Relaxed point defects in GeSi9 (R-3m)

Each is one defect in a periodic cell, named by the atoms that it adds and removes. Nearby atoms may have rearranged, and its site needn't be the most stable one. Unless it was free, the lattice is the bulk crystal's, which may come from another functional.

One interstitial Si atom (Ge62Si559, charge +2), relaxed in r2SCAN:
621
Lattice="13.5271 16.7354 0 -7.7298 20.0825 0 7.7298 -2.2314 31.5484" pbc="T T T"
Ge -0.008 2.235 0.447
Ge -1.936 5.574 0.448
Ge 1.93 5.576 0.447
Ge 0.002 8.918 0.448
Ge 3.861 8.924 0.448
Ge 1.94 12.273 0.446
Ge 5.795 12.273 0.448
Ge 9.646 12.281 0.446
Ge 0.01 15.628 0.445
Ge 3.866 15.623 0.447
Ge 7.722 15.621 0.447
Ge 11.575 15.624 0.445
Ge -3.804 15.655 0.409
Ge -1.919 18.97 0.445
Ge 1.936 18.967 0.448
Ge 5.796 18.967 0.447
Ge 9.657 18.965 0.448
Ge -3.862 22.32 0.448
Ge 0.001 22.31 0.449
Ge 3.865 22.307 0.446
Ge 7.731 22.305 0.447
Ge 5.796 25.641 0.445
Ge 9.659 25.641 0.445
Ge -1.934 25.663 0.448
Ge 1.924 25.65 0.446
Ge 7.729 28.934 0.407
Ge -0.01 29.006 0.446
Ge 5.732 32.39 0.408
Ge -1.91 12.258 0.45
Ge -5.799 18.993 0.452
Ge 3.841 28.993 0.451
Si 7.719 31.234 1.924
Si -0.001 2.236 2.847
Si 1.932 5.579 2.847
Si 0.004 8.921 2.848
Si 3.863 8.924 2.848
Si 7.722 8.922 2.846
Si -1.91 12.256 2.848
Si 1.934 12.269 2.846
Si 5.788 12.27 2.848
Si 9.633 12.267 2.846
Si 0.021 15.613 2.845
Si 3.868 15.619 2.847
Si 7.725 15.621 2.847
Si 11.585 15.645 2.846
Si -5.799 18.996 2.849
Si -1.926 18.991 2.845
Si 1.932 18.967 2.847
Si 5.795 18.966 2.846
Si 9.657 18.973 2.848
Si -3.866 22.322 2.847
Si 0 22.32 2.848
Si 3.859 22.307 2.846
Si 7.727 22.311 2.847
Si 11.597 22.308 2.848
Si 5.778 25.641 2.845
Si 9.679 25.639 2.845
Si -1.936 25.662 2.848
Si 1.926 25.659 2.845
Si 3.839 28.994 2.848
Si -3.804 15.655 2.882
Si 7.729 28.931 2.885
Si 5.728 32.395 2.886
Si 1.931 3.348 3.626
Si -0.001 6.69 3.626
Si 3.863 6.694 3.626
Si -1.929 10.028 3.633
Si 1.932 10.04 3.627
Si 5.793 10.041 3.626
Si 0.008 13.387 3.632
Si 3.861 13.39 3.626
Si 7.712 13.392 3.628
Si 1.942 16.738 3.626
Si 5.796 16.736 3.625
Si 9.65 16.745 3.626
Si 13.52 16.744 3.633
Si -3.859 20.093 3.632
Si 0.009 20.091 3.628
Si 3.864 20.078 3.625
Si 7.724 20.082 3.625
Si 11.592 20.079 3.626
Si -1.932 23.431 3.626
Si 1.934 23.43 3.625
Si 5.791 23.414 3.626
Si 9.663 23.413 3.628
Si -0.002 26.775 3.626
Si 3.859 26.766 3.632
Si 1.919 30.123 3.632
Si -3.833 13.367 3.654
Si 11.515 13.434 3.656
Si -1.861 16.778 3.655
Si 7.73 26.685 3.654
Si 5.762 30.105 3.654
Si 7.727 33.509 3.653
Si 1.93 3.349 5.984
Si -0.001 6.692 5.984
Si 3.863 6.693 5.984
Si -1.931 10.037 5.989
Si 1.932 10.041 5.984
Si 5.794 10.04 5.983
Si 9.655 10.038 5.988
Si 0.002 13.386 5.989
Si 3.864 13.388 5.984
Si 7.724 13.387 5.986
Si 11.584 13.393 6.008
Si -1.927 16.74 6.006
Si 1.934 16.734 5.984
Si 5.796 16.736 5.983
Si 9.658 16.739 5.984
Si 13.524 16.74 5.989
Si -3.865 20.088 5.989
Si -0.001 20.085 5.986
Si 3.862 20.081 5.983
Si 7.727 20.083 5.983
Si 11.593 20.083 5.984
Si -1.934 23.432 5.983
Si 1.929 23.429 5.983
Si 5.792 23.425 5.984
Si 9.662 23.426 5.986
Si -0.003 26.775 5.984
Si 3.859 26.772 5.989
Si 7.728 26.765 6.007
Si 5.794 30.123 6.014
Si 9.662 30.123 6.013
Si 7.727 33.473 6.013
Si 1.931 1.118 6.766
Si -0.002 4.461 6.765
Si 3.863 4.462 6.764
Si 1.931 7.809 6.763
Si 5.795 7.808 6.763
Si 0 11.155 6.766
Si 3.863 11.156 6.764
Si 7.724 11.156 6.765
Si -1.925 14.505 6.769
Si 1.934 14.504 6.766
Si 5.794 14.505 6.764
Si 9.649 14.51 6.772
Si 13.519 14.511 6.77
Si -3.861 17.859 6.77
Si 0.009 17.856 6.772
Si 3.865 17.851 6.765
Si 7.726 17.853 6.765
Si 11.59 17.853 6.766
Si -1.931 21.201 6.765
Si 1.933 21.198 6.765
Si 5.794 21.194 6.765
Si 9.66 21.195 6.766
Si -0.001 24.544 6.764
Si 3.862 24.54 6.765
Si 7.726 24.53 6.772
Si 11.594 24.54 6.765
Si 1.928 27.889 6.765
Si 5.792 27.882 6.77
Si 9.663 27.882 6.77
Si 3.853 31.24 6.769
Si 7.728 31.239 6.779
Si 1.931 1.117 9.122
Si 3.863 4.463 9.12
Si 1.932 7.809 9.12
Si 5.796 7.809 9.119
Si 0 11.156 9.122
Si 3.865 11.156 9.12
Si 7.728 11.156 9.121
Si 11.592 11.158 9.127
Si -1.934 14.504 9.127
Si 1.931 14.504 9.122
Si 5.795 14.504 9.121
Si 9.656 14.506 9.127
Si 13.524 14.504 9.128
Si -3.867 17.852 9.128
Si 0 17.853 9.127
Si 3.863 17.851 9.121
Si 7.728 17.853 9.121
Si 11.593 17.852 9.122
Si -1.935 21.2 9.122
Si 1.93 21.198 9.121
Si 5.794 21.199 9.121
Si 9.661 21.198 9.122
Si 13.526 21.198 9.121
Si -0.002 24.546 9.121
Si 3.862 24.545 9.121
Si 7.727 24.541 9.126
Si 11.595 24.544 9.121
Si 1.93 27.892 9.122
Si 5.795 27.891 9.128
Si 9.661 27.89 9.128
Si 7.728 31.239 9.135
Si 3.863 2.231 9.899
Si 1.931 5.577 9.898
Si 5.795 5.578 9.898
Si 0 8.924 9.898
Si 3.864 8.924 9.898
Si 7.728 8.924 9.898
Si -1.933 12.271 9.9
Si 1.933 12.272 9.898
Si 5.796 12.272 9.898
Si 9.658 12.274 9.901
Si 0 15.62 9.9
Si 3.863 15.619 9.898
Si 7.725 15.622 9.901
Si 11.59 15.621 9.9
Si 15.457 15.621 9.901
Si -1.932 18.969 9.9
Si 1.932 18.968 9.901
Si 5.795 18.967 9.898
Si 9.66 18.966 9.9
Si 13.525 18.967 9.899
Si -0.001 22.314 9.898
Si 3.862 22.313 9.899
Si 7.728 22.309 9.901
Si 11.594 22.313 9.899
Si 1.93 25.661 9.899
Si 5.794 25.657 9.901
Si 9.661 25.656 9.899
Si 3.862 29.007 9.9
Si 7.728 29.005 9.902
Si 5.794 32.355 9.903
Si 9.662 32.356 9.903
Si 3.863 2.232 12.256
Si 1.932 5.578 12.254
Si 5.796 5.579 12.254
Si 0 8.925 12.254
Si 3.865 8.925 12.254
Si 7.729 8.926 12.255
Si -1.934 12.272 12.256
Si 1.932 12.272 12.254
Si 5.796 12.272 12.255
Si 9.661 12.273 12.257
Si 13.524 12.273 12.259
Si -0.002 15.619 12.256
Si 3.864 15.62 12.254
Si 7.727 15.621 12.257
Si 11.593 15.62 12.257
Si 15.457 15.621 12.257
Si -1.935 18.967 12.257
Si 1.932 18.967 12.257
Si 5.797 18.967 12.255
Si 9.661 18.966 12.256
Si 13.526 18.967 12.255
Si -0.002 22.314 12.255
Si 3.863 22.314 12.255
Si 7.729 22.312 12.256
Si 11.594 22.314 12.255
Si 1.931 25.662 12.255
Si 5.795 25.661 12.257
Si 9.661 25.66 12.256
Si 3.863 29.008 12.257
Si 7.728 29.007 12.258
Si 9.66 32.355 12.259
Si 3.863 0.001 13.033
Si 1.931 3.347 13.033
Si 5.796 3.347 13.032
Si 3.864 6.694 13.032
Si 7.729 6.694 13.032
Si 1.933 10.04 13.031
Si 5.797 10.04 13.031
Si 9.661 10.041 13.033
Si -0.001 13.387 13.032
Si 3.864 13.387 13.031
Si 7.728 13.389 13.032
Si 11.592 13.388 13.035
Si -1.934 16.735 13.033
Si 1.931 16.735 13.031
Si 5.795 16.736 13.033
Si 9.661 16.735 13.033
Si 13.525 16.736 13.034
Si -0.001 20.082 13.032
Si 3.864 20.082 13.032
Si 7.729 20.081 13.034
Si 11.594 20.082 13.032
Si 1.931 23.429 13.031
Si 5.796 23.428 13.031
Si 9.661 23.428 13.032
Si 13.526 23.429 13.031
Si 3.863 26.776 13.033
Si 7.729 26.774 13.033
Si 11.595 26.775 13.032
Si 5.796 30.123 13.033
Si 9.661 30.122 13.033
Si 7.728 33.471 13.034
Si 3.864 0.001 15.39
Si 5.797 3.348 15.388
Si 3.864 6.695 15.388
Si 7.729 6.695 15.388
Si 1.932 10.042 15.387
Si 5.797 10.042 15.388
Si 9.662 10.041 15.389
Si 0 13.388 15.388
Si 3.864 13.389 15.387
Si 7.729 13.389 15.388
Si 11.593 13.388 15.391
Si 15.459 13.388 15.39
Si -1.933 16.735 15.389
Si 1.932 16.736 15.388
Si 5.796 16.736 15.388
Si 9.661 16.735 15.389
Si 13.526 16.736 15.39
Si -0.001 20.083 15.388
Si 3.865 20.083 15.388
Si 7.729 20.081 15.39
Si 11.594 20.082 15.389
Si 15.459 20.083 15.389
Si 1.932 23.43 15.387
Si 5.797 23.428 15.388
Si 9.661 23.429 15.388
Si 13.526 23.429 15.388
Si 3.865 26.776 15.389
Si 7.729 26.775 15.389
Si 11.595 26.775 15.388
Si 5.797 30.123 15.39
Si 9.661 30.123 15.389
Si 3.865 4.463 16.165
Si 7.73 4.462 16.165
Si 1.931 7.81 16.164
Si 5.797 7.81 16.165
Si 9.662 7.809 16.165
Si -0.001 11.156 16.165
Si 3.864 11.157 16.164
Si 7.729 11.157 16.165
Si 11.594 11.156 16.167
Si -1.933 14.503 16.164
Si 1.932 14.504 16.165
Si 5.797 14.504 16.164
Si 9.661 14.503 16.167
Si 13.527 14.503 16.167
Si 7.729 17.85 16.167
Si 0 17.851 16.165
Si 3.864 17.851 16.165
Si 11.594 17.85 16.167
Si 15.459 17.851 16.167
Si -1.932 21.199 16.166
Si 1.933 21.198 16.165
Si 5.797 21.197 16.166
Si 9.662 21.197 16.166
Si 13.526 21.197 16.166
Si 3.865 24.544 16.165
Si 7.729 24.543 16.165
Si 11.594 24.543 16.165
Si 5.798 27.891 16.167
Si 9.662 27.89 16.165
Si 7.729 31.238 16.167
Si 9.661 34.586 16.167
Si 5.799 1.116 18.522
Si 3.865 4.463 18.522
Si 7.731 4.463 18.522
Si 1.932 7.809 18.52
Si 5.798 7.81 18.521
Si 9.664 7.809 18.521
Si -0.001 11.157 18.521
Si 3.864 11.157 18.52
Si 7.73 11.157 18.521
Si 11.595 11.157 18.523
Si 1.932 14.505 18.521
Si 5.797 14.504 18.52
Si 9.662 14.504 18.523
Si 13.528 14.504 18.523
Si 0 17.852 18.521
Si 3.864 17.852 18.521
Si 7.729 17.851 18.523
Si 11.594 17.852 18.523
Si 15.46 17.852 18.523
Si 1.933 21.199 18.521
Si 5.797 21.198 18.523
Si 9.661 21.198 18.523
Si 13.526 21.198 18.522
Si 3.865 24.544 18.521
Si 7.728 24.544 18.521
Si 11.593 24.545 18.521
Si 5.798 27.891 18.523
Si 9.661 27.892 18.521
Si 7.73 31.239 18.523
Si 11.594 31.24 18.52
Si 9.663 34.587 18.523
Si 3.866 2.231 19.299
Si 5.798 5.578 19.298
Si 9.663 5.577 19.299
Si 3.864 8.925 19.296
Si 7.731 8.925 19.296
Si 11.595 8.924 19.299
Si 1.932 12.272 19.296
Si 5.797 12.272 19.296
Si 9.663 12.272 19.299
Si 13.528 12.272 19.3
Si -0.001 15.62 19.296
Si 3.865 15.62 19.296
Si 7.729 15.619 19.299
Si 11.595 15.619 19.3
Si 15.46 15.62 19.3
Si -1.932 18.966 19.299
Si 1.932 18.968 19.297
Si 5.797 18.966 19.299
Si 9.661 18.966 19.3
Si 13.527 18.966 19.3
Si 0.001 22.314 19.299
Si 3.865 22.313 19.3
Si 7.729 22.313 19.3
Si 11.593 22.313 19.299
Si 15.459 22.312 19.298
Si 5.797 25.659 19.299
Si 9.66 25.66 19.297
Si 13.526 25.659 19.296
Si 7.73 29.007 19.299
Si 11.593 29.008 19.296
Si 9.662 32.354 19.299
Si 3.865 2.231 21.656
Si 7.73 2.232 21.656
Si 5.798 5.578 21.654
Si 9.663 5.577 21.656
Si 3.866 8.924 21.652
Si 7.733 8.924 21.652
Si 11.596 8.924 21.656
Si 1.932 12.273 21.652
Si 5.799 12.273 21.652
Si 9.664 12.272 21.655
Si 13.527 12.273 21.657
Si -0.001 15.622 21.652
Si 3.866 15.621 21.651
Si 7.731 15.62 21.656
Si 11.596 15.62 21.656
Si 15.46 15.62 21.656
Si -1.932 18.968 21.656
Si 1.933 18.97 21.653
Si 5.797 18.967 21.656
Si 9.662 18.967 21.656
Si 13.527 18.967 21.657
Si 3.864 22.314 21.656
Si 7.728 22.314 21.657
Si 11.593 22.313 21.656
Si 15.46 22.313 21.654
Si 5.796 25.661 21.656
Si 9.659 25.66 21.653
Si 13.525 25.659 21.652
Si 7.73 29.008 21.656
Si 11.592 29.008 21.653
Si 9.662 32.356 21.655
Si 5.798 3.347 22.433
Si 3.865 6.693 22.43
Si 7.731 6.693 22.431
Si 11.595 6.693 22.434
Si 1.932 10.039 22.425
Si 5.8 10.039 22.424
Si 9.663 10.04 22.431
Si 13.527 10.04 22.433
Si -0.002 13.389 22.425
Si 3.866 13.388 22.425
Si 7.731 13.387 22.431
Si 11.595 13.388 22.433
Si 15.46 13.388 22.433
Si 1.933 16.737 22.425
Si 5.798 16.734 22.431
Si 9.663 16.735 22.433
Si 13.528 16.735 22.433
Si 17.392 16.735 22.433
Si 0 20.083 22.432
Si 3.865 20.083 22.433
Si 7.729 20.082 22.434
Si 11.595 20.081 22.433
Si 15.46 20.081 22.433
Si 1.932 23.429 22.434
Si 5.796 23.429 22.434
Si 9.661 23.429 22.431
Si 13.527 23.428 22.431
Si 7.728 26.776 22.432
Si 11.592 26.775 22.425
Si 9.662 30.124 22.431
Si 11.594 33.471 22.432
Si 5.798 3.347 24.789
Si 9.662 3.348 24.791
Si 3.867 6.692 24.786
Si 7.732 6.692 24.788
Si 11.595 6.693 24.79
Si 1.932 10.038 24.781
Si 5.805 10.038 24.779
Si 9.665 10.04 24.788
Si 13.526 10.041 24.789
Si 3.868 13.39 24.781
Si 7.733 13.388 24.787
Si 11.595 13.388 24.789
Si 15.458 13.389 24.79
Si 1.933 16.743 24.78
Si 5.798 16.737 24.788
Si 9.663 16.736 24.789
Si 13.527 16.736 24.79
Si 17.391 16.736 24.789
Si 0 20.085 24.789
Si 3.865 20.085 24.789
Si 7.729 20.082 24.79
Si 11.594 20.082 24.789
Si 15.46 20.082 24.789
Si 5.796 23.43 24.791
Si 9.659 23.428 24.788
Si 13.526 23.427 24.788
Si 7.727 26.776 24.789
Si 11.587 26.772 24.78
Si 9.659 30.125 24.788
Si 13.523 30.126 24.781
Si 11.593 33.474 24.788
Si 3.869 11.153 25.545
Si 1.932 14.508 25.545
Si 13.522 27.889 25.545
Si 5.796 1.115 25.567
Si 3.865 4.461 25.567
Si 7.729 4.461 25.568
Si 5.799 7.808 25.563
Si 9.663 7.809 25.567
Si 13.526 7.81 25.568
Si 7.732 11.156 25.564
Si 11.595 11.157 25.568
Si 15.458 11.157 25.568
Si 5.8 14.504 25.561
Si 9.664 14.504 25.567
Si 13.527 14.504 25.569
Si 17.39 14.505 25.568
Si -0.001 17.852 25.564
Si 3.866 17.852 25.564
Si 7.73 17.85 25.567
Si 11.595 17.85 25.569
Si 15.459 17.85 25.569
Si 1.932 21.199 25.568
Si 5.798 21.198 25.568
Si 9.662 21.196 25.567
Si 13.527 21.196 25.567
Si 3.864 24.545 25.57
Si 7.729 24.544 25.568
Si 11.593 24.542 25.564
Si 15.46 24.542 25.561
Si 9.66 27.892 25.563
Si 11.593 31.24 25.562
Si 5.797 1.117 27.925
Si 7.731 4.462 27.926
Si 11.594 4.463 27.928
Si 5.804 7.805 27.922
Si 9.665 7.807 27.925
Si 13.524 7.809 27.926
Si 3.889 11.142 27.902
Si 7.737 11.153 27.922
Si 11.595 11.155 27.926
Si 15.456 11.156 27.926
Si 1.932 14.531 27.902
Si 5.804 14.507 27.921
Si 9.665 14.504 27.925
Si 13.526 14.504 27.927
Si 17.39 14.506 27.926
Si 0 17.86 27.923
Si 3.865 17.859 27.923
Si 7.73 17.853 27.925
Si 11.595 17.851 27.927
Si 15.459 17.85 27.927
Si 1.933 21.203 27.926
Si 5.796 21.199 27.926
Si 9.659 21.196 27.926
Si 13.526 21.195 27.925
Si 17.394 21.195 27.925
Si 7.726 24.542 27.926
Si 11.587 24.539 27.922
Si 15.46 24.537 27.921
Si 9.654 27.887 27.922
Si 13.502 27.877 27.902
Si 11.587 31.243 27.922
Si 1.931 12.271 28.56
Si 7.728 2.231 28.702
Si 5.798 5.575 28.7
Si 9.661 5.577 28.704
Si 3.865 8.917 28.687
Si 7.733 8.923 28.698
Si 11.593 8.925 28.703
Si 15.456 8.925 28.7
Si 5.803 12.275 28.686
Si 9.664 12.273 28.701
Si 13.525 12.273 28.703
Si 17.386 12.274 28.698
Si 3.87 15.622 28.687
Si 7.734 15.622 28.698
Si 11.595 15.62 28.702
Si 15.457 15.619 28.703
Si 19.321 15.621 28.7
Si 1.932 18.971 28.7
Si 5.799 18.968 28.701
Si 9.663 18.965 28.702
Si 13.527 18.964 28.702
Si 17.391 18.964 28.702
Si 3.866 22.314 28.704
Si 7.729 22.312 28.703
Si 11.594 22.309 28.699
Si 15.459 22.307 28.697
Si 5.796 25.661 28.702
Si 9.659 25.657 28.7
Si 13.526 25.651 28.687
Si 11.587 29.01 28.687
Si 13.521 32.358 28.687
Ge 15.46 29.008 30.973
Ge 7.728 2.235 31.102
Ge 5.804 5.574 31.101
Ge 9.664 5.575 31.104
Ge 13.521 5.579 31.102
Ge 3.91 8.903 31.089
Ge 7.75 8.915 31.098
Ge 11.598 8.922 31.103
Ge 15.452 8.921 31.1
Ge 5.835 12.243 31.087
Ge 9.668 12.272 31.101
Ge 13.523 12.272 31.103
Ge 17.381 12.276 31.098
Ge 7.736 15.623 31.097
Ge 11.596 15.622 31.102
Ge 15.457 15.62 31.103
Ge 19.322 15.626 31.101
Ge 3.858 15.669 31.088
Ge 1.932 18.991 31.101
Ge 5.795 18.974 31.102
Ge 9.66 18.967 31.102
Ge 13.527 18.966 31.102
Ge 17.393 18.965 31.101
Ge 3.865 22.32 31.104
Ge 7.72 22.31 31.102
Ge 11.585 22.308 31.1
Ge 15.458 22.304 31.096
Ge 9.641 25.649 31.1
Ge 13.482 25.639 31.089
Ge 11.552 28.979 31.089
Ge 13.53 32.405 31.089
